Relaxed structures from a DFT study of the bcc W(110) / about 10 Å of melt-quenched W5Si3 / bcc W(110) junction

They can include metastable forms and reference structures, such as a clean host or a free molecule. Learned potentials proposed many of the starting structures, and made any amorphous part.

The stack (Si21W155), relaxed in r2SCAN under constraints:
176
Lattice="8.9633 0 0 -4.4816 9.507 0 0 0 44" pbc="T T F"
W 2.241 0 6.5
W 6.722 0 6.5
W 0 1.584 6.5
W 4.482 1.584 6.5
W 2.241 3.169 6.5
W 6.722 3.169 6.5
W 0 4.753 6.5
W 4.482 4.753 6.5
W -2.241 6.338 6.5
W 2.241 6.338 6.5
W 0 7.922 6.5
W 4.482 7.922 6.5
W 0 0 8.741
W 4.482 0 8.741
W 2.241 1.584 8.741
W 6.722 1.584 8.741
W 0 3.169 8.741
W 4.482 3.169 8.741
W -2.241 4.753 8.741
W 2.241 4.753 8.741
W 0 6.338 8.741
W 4.482 6.338 8.741
W -2.241 7.922 8.741
W 2.241 7.922 8.741
W 6.723 0.003 10.991
W 0.001 1.585 10.985
W 4.482 1.579 10.985
W 2.239 3.16 10.986
W 6.72 3.166 10.99
W 4.481 4.748 10.98
W -0.005 4.753 10.98
W -2.246 6.336 10.996
W 2.239 6.337 10.989
W -0.003 7.922 10.98
W 4.481 7.923 10.981
W -2.242 9.505 10.997
W 2.251 1.572 13.225
W 6.727 1.583 13.22
W -0.004 3.169 13.22
W 4.48 3.167 13.228
W 2.228 4.743 13.201
W 6.718 4.754 13.226
W -0.022 6.35 13.222
W 4.483 6.326 13.215
W -2.238 7.925 13.243
W 2.227 7.925 13.205
W -4.474 9.503 13.219
W -0.001 9.501 13.233
W 0.019 1.613 15.43
W 4.504 1.558 15.447
W 4.469 4.713 15.428
W -0.03 4.793 15.419
W 2.218 6.342 15.384
W 4.485 7.877 15.391
W 6.746 0.003 15.458
W 2.234 3.147 15.469
W 6.724 3.151 15.517
W -2.259 6.331 15.519
W -0.031 7.925 15.49
W 2.247 0.007 15.552
Si -4.292 9.484 17.298
Si -0.088 3.304 17.44
Si 4.778 2.981 17.523
W 2.152 4.761 17.535
W 4.379 6.239 17.584
W 2.235 7.942 17.579
W 4.581 0.089 17.714
W 6.681 4.782 17.736
W 0.001 6.331 17.701
W 7.142 1.453 17.898
W 2.48 1.798 17.944
W -2.265 7.978 17.876
Si 0.51 1.141 19.395
W 4.256 8.23 19.416
W 3.783 4.202 19.631
Si 2.274 6.379 19.625
Si -0.401 8.078 19.622
Si 1.277 3.712 19.669
W 4.893 1.804 19.911
Si -0.997 5.162 19.92
Si 5.63 6.041 19.868
Si 7.401 2.125 20.285
W 1.894 9.034 20.346
W 2.354 1.8 20.988
W -2.496 8.282 21.041
Si 5.311 3.811 21.538
W 0.519 6.644 21.499
Si 4.257 0.106 21.732
W -0.104 0.399 21.711
W -0.208 3.629 21.706
W 3.735 6.946 21.728
W 2.465 4.293 21.967
W -2.165 5.859 22.149
W 6.393 1.65 22.584
Si 2.126 0.443 23.144
W 1.801 8.486 23.085
W 3.942 2.305 23.235
Si -3.439 7.668 23.443
W 4.626 5.102 23.618
Si 2.172 6.085 23.604
W -0.857 7.939 23.568
Si -1.785 3.899 23.704
W 0.707 2.379 23.922
Si 8.054 0.369 24.13
W 2.332 4.032 25.158
W -2.241 6.117 25.221
W 3.734 7.655 25.194
W 5.657 0.285 25.423
W 3.092 1.327 25.515
W 5.454 3.209 25.494
W 0.842 6.672 25.582
W -0.347 4.281 25.698
Si 0.834 0.092 25.801
Si 7.67 1.925 25.836
Si 4.317 5.368 26.004
Si -1.088 8.27 25.985
W 7.851 0.147 27.746
W 1.098 1.813 27.713
W 3.369 3.336 27.718
W 5.57 1.714 27.778
W 1.146 4.922 27.84
W -1.097 6.468 27.844
W 3.303 6.531 27.847
W -3.354 7.984 27.752
W 1.125 8.111 27.762
W 3.357 0.182 27.944
W 5.709 4.865 27.904
W -1.153 3.284 27.96
W 1.111 0.159 30.015
W 3.352 1.77 30.049
W 3.354 8.088 30.038
W 5.607 0.159 30.062
W 7.836 1.713 30.068
W 1.131 3.32 30.052
W 5.583 3.317 30.091
W -1.103 4.913 30.105
W 3.374 4.907 30.059
W 1.125 6.501 30.074
W 5.597 6.509 30.054
W -1.112 8.078 30.078
W 3.357 0.16 32.293
W 7.852 0.153 32.295
W 1.122 1.739 32.284
W 5.599 1.735 32.294
W -1.115 3.321 32.302
W 3.359 3.328 32.297
W 1.129 4.908 32.298
W 5.607 4.911 32.301
W -1.122 6.5 32.303
W 3.366 6.497 32.293
W -3.362 8.082 32.283
W 1.127 8.082 32.292
W 1.126 0.157 34.542
W 5.608 0.157 34.542
W 3.367 1.741 34.542
W 7.848 1.741 34.542
W 1.126 3.326 34.542
W 5.608 3.326 34.542
W -1.115 4.91 34.542
W 3.367 4.91 34.542
W 1.126 6.495 34.542
W 5.608 6.495 34.542
W -1.115 8.079 34.542
W 3.367 8.079 34.542
W 3.367 0.157 36.783
W 7.848 0.157 36.783
W 1.126 1.741 36.783
W 5.608 1.741 36.783
W -1.115 3.326 36.783
W 3.367 3.326 36.783
W 1.126 4.91 36.783
W 5.608 4.91 36.783
W -1.115 6.495 36.783
W 3.367 6.495 36.783
W -3.356 8.079 36.783
W 1.126 8.079 36.783

The stack (Si21W155), relaxed in r2SCAN under constraints:
176
Lattice="8.9633 0 0 -4.4816 9.507 0 0 0 44" pbc="T T F"
W 2.241 0 6.5
W 6.722 0 6.5
W 0 1.584 6.5
W 4.482 1.584 6.5
W 2.241 3.169 6.5
W 6.722 3.169 6.5
W 0 4.753 6.5
W 4.482 4.753 6.5
W -2.241 6.338 6.5
W 2.241 6.338 6.5
W 0 7.922 6.5
W 4.482 7.922 6.5
W 0 0 8.741
W 4.482 0 8.741
W 2.241 1.584 8.741
W 6.722 1.584 8.741
W 0 3.169 8.741
W 4.482 3.169 8.741
W -2.241 4.753 8.741
W 2.241 4.753 8.741
W 0 6.338 8.741
W 4.482 6.338 8.741
W -2.241 7.922 8.741
W 2.241 7.922 8.741
W 2.239 0.001 10.987
W 0.001 1.58 10.986
W 4.487 1.58 10.984
W 2.242 3.174 10.986
W 6.723 3.163 10.981
W 0.003 4.753 10.984
W 4.475 4.758 10.987
W -2.242 6.342 10.976
W 2.237 6.341 11
W 0.004 7.919 10.987
W 4.472 7.923 10.991
W 2.242 9.498 10.997
W 8.947 0.013 13.24
W 2.25 1.588 13.206
W 6.728 1.565 13.224
W 0.014 3.161 13.21
W 4.477 3.181 13.199
W 6.711 4.761 13.175
W 0.002 6.344 13.213
W 4.458 6.347 13.223
W -2.257 7.932 13.19
W 0.013 9.498 13.219
W 2.246 4.765 13.255
W 2.231 7.93 13.278
W 6.667 3.175 15.349
W 4.48 1.555 15.388
W -0.025 4.748 15.403
W -2.272 6.382 15.388
W 4.422 7.96 15.425
W -2.214 9.449 15.433
W 0.056 1.582 15.467
W 2.313 3.158 15.467
W 4.511 4.781 15.514
W 0.004 7.887 15.453
W 2.231 6.268 15.649
W 6.712 0.024 15.727
Si -1.888 4.929 17.308
Si 5.022 6.737 17.48
Si 0.194 9.464 17.481
W 2.392 1.401 17.579
W 7.772 2.51 17.612
Si 0.297 6.467 17.629
W 1.032 4.022 17.708
W -4.354 9.429 17.718
W 5.04 2.633 17.789
W -1.777 7.873 17.943
W 3.578 4.814 18.08
W 2.591 7.304 18.327
W 6.7 0.314 19.128
Si 2.735 2.885 19.465
Si 5.704 4.734 19.451
W 0.288 2.274 19.641
W -0.839 5.023 19.6
W 4.228 0.906 19.861
W 0.108 7.809 19.946
Si 4.204 8.34 19.994
W -2.642 9.453 20.079
W 6.638 2.602 20.41
Si 3.964 6.048 20.44
W 1.658 4.913 20.488
W -2.51 6.973 20.807
W 4.226 3.559 21.396
W 8.225 0.825 21.537
W 2.232 7.577 21.486
W 1.976 2.042 21.737
Si -0.107 3.476 21.973
W 5.58 0.455 22.088
W 6.64 4.697 22.07
W -0.051 6.104 22.239
Si -3.664 8.694 22.436
W -1.222 9.084 22.698
W 4.385 6.353 22.989
W 2.298 4.706 23.129
W 6.833 2.365 23.411
Si -2.215 6.903 23.353
W 3.68 2.131 23.821
Si 4.865 4.16 23.771
Si 1.006 7.752 23.779
W 3.161 8.969 23.871
W 0.758 1.426 23.979
W -1.964 4.919 24.907
Si 2.881 6.749 24.999
W 5.169 0.278 25.155
Si -0.212 3.283 25.327
Si 2.145 3.416 25.346
W 0.736 5.632 25.319
Si 2.626 0.59 25.413
W -1.023 7.639 25.365
Si -3.979 8.882 25.561
Si 7.528 1.233 25.665
Si 5.472 2.822 25.652
Si 5.119 6.244 25.652
W 1.07 1.254 27.509
W 3.344 2.814 27.539
W 3.281 6.026 27.492
W 1.058 7.567 27.519
W -1.202 2.886 27.615
W 1.09 4.359 27.594
W 5.528 4.477 27.573
W -1.184 6.011 27.575
W -3.376 7.625 27.646
W 3.267 9.124 27.571
W -1.131 9.181 27.624
W 5.584 1.253 27.651
W 7.797 1.235 29.81
W 3.322 1.262 29.809
W 1.067 2.82 29.802
W 5.561 2.85 29.834
W -1.163 4.434 29.821
W 3.308 4.407 29.775
W 1.072 6.006 29.781
W 5.544 6.007 29.825
W -1.161 7.589 29.826
W 3.311 7.573 29.793
W -3.41 9.2 29.799
W 1.071 9.153 29.822
W 5.555 1.249 32.044
W 1.07 1.255 32.038
W -1.17 2.839 32.044
W 3.31 2.839 32.035
W 1.073 4.422 32.038
W 5.549 4.422 32.045
W -1.167 6.005 32.045
W 3.305 6.004 32.033
W -3.411 7.591 32.042
W 1.074 7.587 32.04
W -1.175 9.177 32.041
W 3.316 9.169 32.037
W 3.31 1.252 34.287
W 7.792 1.252 34.287
W 1.069 2.837 34.287
W 5.551 2.837 34.287
W -1.172 4.421 34.287
W 3.31 4.421 34.287
W 1.069 6.006 34.287
W 5.551 6.006 34.287
W -1.172 7.59 34.287
W 3.31 7.59 34.287
W -3.413 9.175 34.287
W 1.069 9.175 34.287
W 1.069 1.252 36.528
W 5.551 1.252 36.528
W -1.172 2.837 36.528
W 3.31 2.837 36.528
W 1.069 4.421 36.528
W 5.551 4.421 36.528
W -1.172 6.006 36.528
W 3.31 6.006 36.528
W -3.413 7.59 36.528
W 1.069 7.59 36.528
W -1.172 9.175 36.528
W 3.31 9.175 36.528

The stack (Si21W155), relaxed in r2SCAN under constraints:
176
Lattice="8.9633 0 0 -4.4816 9.507 0 0 0 44" pbc="T T F"
W 2.241 0 6.5
W 6.722 0 6.5
W 0 1.584 6.5
W 4.482 1.584 6.5
W 2.241 3.169 6.5
W 6.722 3.169 6.5
W 0 4.753 6.5
W 4.482 4.753 6.5
W -2.241 6.338 6.5
W 2.241 6.338 6.5
W 0 7.922 6.5
W 4.482 7.922 6.5
W 0 0 8.741
W 4.482 0 8.741
W 2.241 1.584 8.741
W 6.722 1.584 8.741
W 0 3.169 8.741
W 4.482 3.169 8.741
W -2.241 4.753 8.741
W 2.241 4.753 8.741
W 0 6.338 8.741
W 4.482 6.338 8.741
W -2.241 7.922 8.741
W 2.241 7.922 8.741
W 0 1.584 10.981
W 4.482 1.586 10.976
W 2.239 3.174 10.985
W 6.725 3.171 10.988
W 0 4.759 10.984
W 4.48 4.757 10.986
W -2.246 6.341 10.997
W 2.245 6.339 11.002
W 0.001 7.918 10.987
W 4.482 7.922 10.993
W -2.242 9.505 10.99
W 2.241 9.502 10.987
W 2.236 1.588 13.197
W 6.728 1.573 13.196
W 0.01 3.187 13.207
W 4.466 3.181 13.203
W -2.245 4.763 13.217
W 2.239 4.759 13.238
W -0.003 6.328 13.232
W -2.237 7.912 13.235
W 2.249 7.936 13.238
W -4.476 9.501 13.231
W 0 9.495 13.205
W 4.484 6.333 13.259
W 4.441 1.53 15.34
W 0.042 1.632 15.38
W 6.74 3.14 15.362
W 0.015 7.955 15.432
W 2.247 0.01 15.511
W 2.215 3.21 15.518
W 4.48 4.671 15.482
W -0.044 4.756 15.507
W 2.234 6.3 15.457
W -2.233 6.355 15.529
W 4.491 7.964 15.451
W 6.73 0.055 15.564
Si 0.244 0.238 17.427
Si 6.453 4.561 17.438
W 4.485 6.297 17.526
Si -0.202 6.553 17.484
W 5.395 2.178 17.625
W 2.266 7.794 17.601
Si 0.066 9.366 17.591
W 2.392 1.77 17.698
W -0.668 2.726 17.847
W 1.652 4.913 17.861
W -2.171 8.143 17.918
W 3.95 3.977 18.658
W 7.039 0.567 18.851
Si 4.463 8.089 19.208
W -0.962 5.055 19.43
Si 1.159 3.199 19.593
Si 6.028 3.155 19.934
Si 5.601 5.651 19.898
W 0.741 7.474 19.854
W 1.036 0.644 20.032
W 3.08 6.206 20.008
Si 3.322 1.914 20.142
Si -1.188 8.996 20.327
W -0.914 2.377 20.986
W 5.393 0.931 21.176
W 3.056 8.843 21.202
W 0.844 4.969 21.328
W 3.958 4.039 21.503
W 5.173 7.321 21.734
W -2.039 5.113 22.085
Si -0.435 7.275 22.06
W 1.569 2.281 22.151
W 2.45 6.658 22.669
W -2.02 9.24 22.751
Si 7.515 1.006 22.964
Si 3.869 1.782 23.006
W 5.991 2.952 23.28
Si -0.466 3.534 23.252
Si 2.301 4.225 23.42
W 1.063 8.997 23.451
W 4.688 5.337 23.874
Si -2.4 6.999 23.871
W 4.128 8.441 23.947
W 0.321 5.875 24.116
Si 0.642 1.202 24.271
W 2.889 1.723 25.372
W 7.266 1.807 25.418
W -1.798 4.989 25.351
W -0.739 7.885 25.44
W 0.605 3.403 25.529
W 2.716 5.137 25.607
W 2.103 7.77 25.584
Si -2.94 9 25.599
Si 5.002 3.414 25.679
Si 5.175 0.393 25.865
Si 4.639 6.791 25.887
W 7.234 3.468 27.648
W 0.465 5.116 27.625
W 2.751 0.271 27.716
W 7.199 0.295 27.749
W 0.498 1.855 27.712
W 2.744 3.44 27.725
W 4.977 5.049 27.738
W -1.757 6.637 27.683
W 4.978 1.913 27.765
W 4.92 8.275 27.822
W 2.727 6.621 27.857
W 0.492 8.255 27.877
W 0.485 3.474 29.905
W -1.745 5.062 29.94
W 0.494 0.326 29.99
W 4.968 0.318 30.017
W 2.739 1.89 29.972
W 7.218 1.899 29.962
W 4.987 3.488 29.974
W 2.724 5.04 29.989
W 0.48 6.617 29.989
W 4.978 6.64 29.994
W -1.761 8.223 29.995
W 2.732 8.234 30.036
W 2.733 0.308 32.217
W 7.214 0.315 32.219
W 0.495 1.897 32.205
W 4.975 1.896 32.222
W 2.73 3.471 32.208
W 7.222 3.479 32.2
W 0.488 5.055 32.21
W 4.979 5.057 32.213
W -1.75 6.64 32.21
W 2.734 6.64 32.22
W 0.488 8.223 32.226
W 4.976 8.235 32.226
W 0.493 0.307 34.462
W 4.975 0.307 34.462
W 2.734 1.891 34.462
W 7.216 1.891 34.462
W 0.493 3.476 34.462
W 4.975 3.476 34.462
W -1.748 5.06 34.462
W 2.734 5.06 34.462
W 0.493 6.645 34.462
W 4.975 6.645 34.462
W -1.747 8.229 34.462
W 2.734 8.229 34.462
W 2.734 0.307 36.703
W 7.216 0.307 36.703
W 0.493 1.891 36.703
W 4.975 1.891 36.703
W 2.734 3.476 36.703
W 7.216 3.476 36.703
W 0.493 5.06 36.703
W 4.975 5.06 36.703
W -1.747 6.645 36.703
W 2.734 6.645 36.703
W 0.493 8.229 36.703
W 4.975 8.229 36.703

One of the parted halves (Si3W69), relaxed in r2SCAN with the first 24 atoms held:
72
Lattice="8.9633 0 0 -4.4816 9.507 0 0 0 44" pbc="T T F"
W 2.241 0 6.5
W 6.722 0 6.5
W 0 1.584 6.5
W 4.482 1.584 6.5
W 2.241 3.169 6.5
W 6.722 3.169 6.5
W 0 4.753 6.5
W 4.482 4.753 6.5
W -2.241 6.338 6.5
W 2.241 6.338 6.5
W 0 7.922 6.5
W 4.482 7.922 6.5
W 0 0 8.741
W 4.482 0 8.741
W 2.241 1.584 8.741
W 6.722 1.584 8.741
W 0 3.169 8.741
W 4.482 3.169 8.741
W -2.241 4.753 8.741
W 2.241 4.753 8.741
W 0 6.338 8.741
W 4.482 6.338 8.741
W -2.241 7.922 8.741
W 2.241 7.922 8.741
W 2.243 0.001 10.986
W 6.722 0.001 10.986
W 0.001 1.586 10.989
W 4.482 1.582 10.987
W 2.239 3.168 10.988
W 6.726 3.167 10.987
W 4.483 4.746 10.984
W 0 4.756 10.984
W -2.244 6.337 10.987
W 2.246 6.337 10.987
W 0.001 7.923 10.98
W 4.483 7.922 10.981
W 0.002 0.002 13.212
W 2.247 1.584 13.218
W 6.719 1.585 13.217
W 0.001 3.167 13.231
W 4.483 3.17 13.228
W -2.238 4.752 13.217
W 2.241 4.752 13.217
W 0.002 6.345 13.215
W 4.483 6.333 13.218
W -2.232 7.923 13.219
W 2.236 7.923 13.219
W 0.002 9.504 13.239
W 0.002 1.593 15.447
W 0.002 4.779 15.439
W 4.484 7.892 15.423
W 2.198 0.001 15.488
W 6.77 0.002 15.489
W 4.484 1.571 15.46
W 2.248 3.165 15.49
W 6.719 3.165 15.491
W 4.483 4.748 15.459
W -2.233 6.339 15.481
W 2.237 6.339 15.48
W 0.002 7.927 15.497
W 4.483 0.025 17.601
W 2.148 1.575 17.591
W 6.821 1.575 17.594
Si 0.001 3.344 17.631
W 2.282 4.749 17.584
W 6.687 4.75 17.583
W 0 6.323 17.634
W 4.483 6.343 17.607
W -2.229 7.937 17.613
W 2.232 7.941 17.61
Si 4.485 9.366 17.624
Si 4.485 3.056 17.66

One of the parted halves (Si18W86), relaxed in r2SCAN with the first 24 atoms held:
104
Lattice="8.9633 0 0 -4.4816 9.507 0 0 0 44" pbc="T T F"
W 1.126 0.157 34.542
W 5.608 0.157 34.542
W 3.367 1.741 34.542
W 7.848 1.741 34.542
W 1.126 3.326 34.542
W 5.608 3.326 34.542
W -1.115 4.91 34.542
W 3.367 4.91 34.542
W 1.126 6.495 34.542
W 5.608 6.495 34.542
W -1.115 8.079 34.542
W 3.367 8.079 34.542
W 3.367 0.157 36.783
W 7.848 0.157 36.783
W 1.126 1.741 36.783
W 5.608 1.741 36.783
W -1.115 3.326 36.783
W 3.367 3.326 36.783
W 1.126 4.91 36.783
W 5.608 4.91 36.783
W -1.115 6.495 36.783
W 3.367 6.495 36.783
W -3.356 8.079 36.783
W 1.126 8.079 36.783
Si 0.43 0.622 19.23
W 4.195 7.71 19.388
Si 1.162 3.793 19.615
W 3.588 4.448 19.64
Si -0.768 9.376 19.596
Si 2.035 6.42 19.681
Si 5.853 5.859 19.755
Si -0.724 5.391 19.942
Si 7.36 1.856 20.072
W 4.815 1.975 20.328
W 2.006 8.909 20.468
W 2.162 1.768 20.808
W -2.685 8.324 20.915
Si 5.214 4.127 21.471
W 8.723 0.309 21.702
W -0.361 3.445 21.652
W 3.789 6.846 21.737
W 0.678 6.524 21.754
Si 4.36 0.045 21.892
W 2.447 4.34 21.876
W -2.062 5.871 22.138
W 6.355 1.753 22.559
Si 2.081 0.456 23.028
W 1.889 8.47 23.098
W 3.823 2.345 23.155
Si -3.423 7.641 23.436
W -0.919 7.959 23.572
Si -1.762 3.928 23.703
W 4.632 5.034 23.674
Si 2.302 6.054 23.696
W 0.676 2.4 23.821
Si 8.066 0.382 24.136
W 2.337 3.987 25.211
W -2.239 6.106 25.222
W 3.776 7.672 25.231
W 5.659 0.283 25.409
W 3.1 1.319 25.474
W 5.454 3.204 25.491
W 0.819 6.683 25.518
W -0.33 4.278 25.693
Si 0.874 0.071 25.814
Si 7.666 1.924 25.834
Si 4.319 5.368 26.029
Si -1.098 8.275 25.981
W 7.857 0.146 27.737
W 1.102 1.814 27.709
W 3.376 3.335 27.726
W 1.129 8.106 27.739
W 5.573 1.712 27.773
W 1.152 4.924 27.839
W -1.088 6.46 27.834
W -3.345 7.981 27.773
W 3.353 0.188 27.932
W 5.714 4.863 27.919
W 3.308 6.533 27.858
W -1.147 3.284 27.954
W 1.115 0.159 30.018
W 3.358 1.767 30.049
W 3.358 8.088 30.04
W 5.611 0.157 30.055
W 7.842 1.713 30.064
W 1.136 3.318 30.053
W 5.591 3.314 30.094
W -1.095 4.914 30.105
W 3.376 4.906 30.065
W 1.129 6.502 30.071
W 5.603 6.506 30.062
W -1.105 8.079 30.074
W 3.361 0.159 32.291
W 7.854 0.153 32.294
W 1.125 1.739 32.284
W 5.603 1.733 32.292
W -1.111 3.32 32.301
W 3.362 3.326 32.297
W 1.132 4.909 32.297
W 5.611 4.911 32.302
W -1.118 6.499 32.302
W 3.368 6.498 32.293
W -3.358 8.082 32.284
W 1.129 8.082 32.291

One of the parted halves (Si16W87), relaxed in r2SCAN with the first 24 atoms held:
103
Lattice="8.9633 0 0 -4.4816 9.507 0 0 0 44" pbc="T T F"
W 2.241 0 6.5
W 6.722 0 6.5
W 0 1.584 6.5
W 4.482 1.584 6.5
W 2.241 3.169 6.5
W 6.722 3.169 6.5
W 0 4.753 6.5
W 4.482 4.753 6.5
W -2.241 6.338 6.5
W 2.241 6.338 6.5
W 0 7.922 6.5
W 4.482 7.922 6.5
W 0 0 8.741
W 4.482 0 8.741
W 2.241 1.584 8.741
W 6.722 1.584 8.741
W 0 3.169 8.741
W 4.482 3.169 8.741
W -2.241 4.753 8.741
W 2.241 4.753 8.741
W 0 6.338 8.741
W 4.482 6.338 8.741
W -2.241 7.922 8.741
W 2.241 7.922 8.741
W -0.002 1.577 10.981
W 4.483 1.586 10.98
W 2.239 3.17 10.985
W 6.722 3.169 10.987
W -0.002 4.756 10.981
W 4.479 4.755 10.986
W -2.247 6.339 10.993
W 2.247 6.34 10.997
W 0.001 7.922 10.987
W 4.482 7.918 10.997
W -2.241 9.505 10.991
W 2.241 9.502 10.991
W 4.486 0.007 13.216
W 2.237 1.582 13.202
W 6.726 1.574 13.215
W 0.002 3.173 13.191
W 4.474 3.169 13.212
W 2.244 4.75 13.222
W 6.701 4.754 13.213
W -0.003 6.337 13.21
W -2.243 7.919 13.228
W 2.249 7.938 13.241
W 4.484 9.494 13.242
W 4.483 6.336 13.271
W 0.015 1.602 15.394
W 4.471 1.577 15.414
W 6.726 3.147 15.407
W -0.06 4.72 15.409
W 2.229 6.302 15.43
W 0.009 7.987 15.409
W 2.256 0.025 15.49
W 2.215 3.149 15.469
W 4.473 4.646 15.511
W -2.226 6.35 15.505
W 4.488 7.922 15.508
W 6.743 0.011 15.578
Si -0.1 6.461 17.285
Si 0.314 0.267 17.443
Si 4.676 0.006 17.516
Si -2.157 4.698 17.52
W 1.841 4.738 17.586
W 4.498 6.165 17.587
W 2.199 7.729 17.647
W -2.173 8.115 17.739
W 5.666 2.372 17.791
W -0.327 2.793 17.847
W 2.56 1.778 17.866
W 7.056 0.529 18.841
W 3.938 3.906 18.943
Si 4.296 8.016 19.193
W -0.295 5.327 19.423
Si -2.686 6.213 19.506
Si -1.222 9.24 19.713
Si 1.411 3.503 19.787
W 0.87 0.676 19.952
W 2.598 6.131 19.982
Si 5.959 3.73 20.351
W 0.69 7.875 20.472
Si 2.937 1.912 20.609
W 5.232 1.299 20.705
W -0.847 2.636 20.815
W 2.982 9.043 21.247
W 4.873 7.063 21.49
W 3.684 4.162 21.687
W 0.814 5.063 21.847
W -1.893 5.45 21.825
W -1.672 9.233 22.18
W 1.344 2.317 22.481
W 2.435 6.831 22.843
W 5.64 0.143 22.95
W 5.933 3.104 22.855
Si -0.073 7.323 22.881
Si 7.836 1.42 23.211
Si 3.766 1.883 23.16
W 4.721 8.877 23.23
Si -0.665 3.695 23.295
W 4.634 5.591 23.648
Si -2.414 7.25 23.637
Si 2.37 4.366 23.878

One of the parted halves (Si5W68), relaxed in r2SCAN with the first 24 atoms held:
73
Lattice="8.9633 0 0 -4.4816 9.507 0 0 0 44" pbc="T T F"
W 0.493 0.307 34.462
W 4.975 0.307 34.462
W 2.734 1.891 34.462
W 7.216 1.891 34.462
W 0.493 3.476 34.462
W 4.975 3.476 34.462
W -1.748 5.06 34.462
W 2.734 5.06 34.462
W 0.493 6.645 34.462
W 4.975 6.645 34.462
W -1.747 8.229 34.462
W 2.734 8.229 34.462
W 2.734 0.307 36.703
W 7.216 0.307 36.703
W 0.493 1.891 36.703
W 4.975 1.891 36.703
W 2.734 3.476 36.703
W 7.216 3.476 36.703
W 0.493 5.06 36.703
W 4.975 5.06 36.703
W -1.747 6.645 36.703
W 2.734 6.645 36.703
W 0.493 8.229 36.703
W 4.975 8.229 36.703
W 0.286 5.009 23.772
W -1.797 4.964 25.466
W 2.644 5.043 25.499
Si 0.326 0.577 25.59
W 2.818 1.74 25.64
W 7.093 2.029 25.603
W 0.498 3.381 25.579
Si 4.942 6.498 25.638
W 0.472 6.674 25.557
W 2.929 8.194 25.611
Si 5.262 0.182 25.654
Si 4.841 3.515 25.679
Si -1.397 8.497 25.661
W -1.79 6.674 27.643
W 7.218 0.307 27.697
W 2.762 3.454 27.698
W 7.202 3.472 27.736
W 0.483 5.06 27.716
W 2.763 6.633 27.685
W 4.985 8.23 27.726
W 2.729 0.319 27.793
W 0.488 1.867 27.822
W 4.985 1.883 27.782
W 4.966 5.045 27.778
W 0.483 8.246 27.789
W 0.485 0.303 29.98
W 4.981 0.298 29.979
W 2.733 1.901 30.01
W 7.215 1.895 30.003
W 0.492 3.482 29.974
W 4.976 3.472 29.989
W -1.746 5.074 29.966
W 2.725 5.057 29.971
W 0.496 6.638 29.962
W 4.97 6.656 29.97
W -1.748 8.215 29.995
W 2.736 8.223 29.978
W 2.734 0.304 32.216
W 7.215 0.305 32.215
W 0.494 1.896 32.222
W 4.972 1.891 32.223
W 2.736 3.483 32.217
W 7.216 3.476 32.214
W 0.49 5.062 32.217
W 4.976 5.061 32.219
W -1.75 6.642 32.208
W 2.733 6.645 32.208
W 0.493 8.223 32.22
W 4.975 8.227 32.219

One of the parted halves (Si19W95), relaxed in r2SCAN with the first 24 atoms held:
114
Lattice="8.9633 0 0 -4.4816 9.507 0 0 0 44" pbc="T T F"
W 2.241 0 6.5
W 6.722 0 6.5
W 0 1.584 6.5
W 4.482 1.584 6.5
W 2.241 3.169 6.5
W 6.722 3.169 6.5
W 0 4.753 6.5
W 4.482 4.753 6.5
W -2.241 6.338 6.5
W 2.241 6.338 6.5
W 0 7.922 6.5
W 4.482 7.922 6.5
W 0 0 8.741
W 4.482 0 8.741
W 2.241 1.584 8.741
W 6.722 1.584 8.741
W 0 3.169 8.741
W 4.482 3.169 8.741
W -2.241 4.753 8.741
W 2.241 4.753 8.741
W 0 6.338 8.741
W 4.482 6.338 8.741
W -2.241 7.922 8.741
W 2.241 7.922 8.741
W 2.239 0.001 10.987
W 0.001 1.58 10.986
W 4.486 1.579 10.983
W 2.242 3.173 10.986
W 6.723 3.163 10.981
W 0.003 4.752 10.984
W 4.476 4.758 10.986
W -2.242 6.342 10.976
W 2.237 6.34 11
W 0.005 7.918 10.986
W 4.472 7.923 10.991
W 2.243 9.497 10.997
W 8.948 0.013 13.243
W 2.248 1.586 13.207
W 6.728 1.564 13.223
W 0.014 3.16 13.213
W 4.475 3.179 13.196
W 6.712 4.761 13.174
W 0.003 6.343 13.213
W 4.46 6.349 13.222
W -2.254 7.933 13.191
W 0.014 9.496 13.218
W 2.246 4.762 13.252
W 2.234 7.93 13.278
W 6.667 3.171 15.346
W 4.478 1.551 15.382
W -0.027 4.744 15.408
W -2.266 6.379 15.389
W 4.431 7.961 15.426
W -2.212 9.453 15.441
W 0.052 1.586 15.472
W 2.313 3.16 15.472
W 4.514 4.78 15.501
W 0.012 7.887 15.451
W 2.235 6.264 15.642
W 6.714 0.024 15.735
Si -1.93 4.916 17.314
Si 4.996 6.72 17.472
Si 0.167 9.458 17.48
W 2.395 1.419 17.593
W 7.76 2.513 17.618
Si 0.266 6.439 17.611
W 1.02 4.009 17.724
W -4.368 9.44 17.715
W 5.025 2.618 17.777
W -1.812 7.857 17.916
W 3.547 4.801 18.039
W 2.563 7.306 18.29
W 6.676 0.308 19.106
Si 2.762 2.904 19.498
Si 5.662 4.666 19.46
W 0.288 2.246 19.632
W -0.87 5.017 19.616
W 4.214 0.908 19.878
W 0.07 7.789 19.915
Si 4.184 8.323 19.977
W -2.651 9.413 20.053
W 6.62 2.586 20.413
Si 3.943 6.015 20.36
W 1.63 4.917 20.492
W -2.549 6.926 20.802
W 2.176 7.545 21.401
W 8.214 0.79 21.534
W 4.239 3.452 21.571
W 1.954 1.988 21.732
Si -0.133 3.475 21.933
W 5.626 0.438 22.102
W 6.575 4.682 22.126
W -0.146 6.086 22.349
Si -3.583 8.745 22.431
W -1.123 8.98 22.548
W 4.337 6.388 22.855
W 2.246 4.67 23.086
W 6.846 2.407 23.406
Si -2.341 6.953 23.413
Si 1.231 7.617 23.761
W 3.301 8.888 23.833
W 3.633 2.149 23.92
W 0.712 1.431 23.974
Si 4.771 4.263 23.994
W 5.204 0.315 24.846
W -1.957 4.982 24.863
Si 2.986 6.579 25.018
Si 2.556 0.137 25.11
W 0.755 5.46 25.133
W -0.782 7.506 25.14
Si 1.987 3.318 25.35
Si -0.438 3.16 25.422
Si 7.582 1.035 25.671
Si 5.672 2.804 25.709
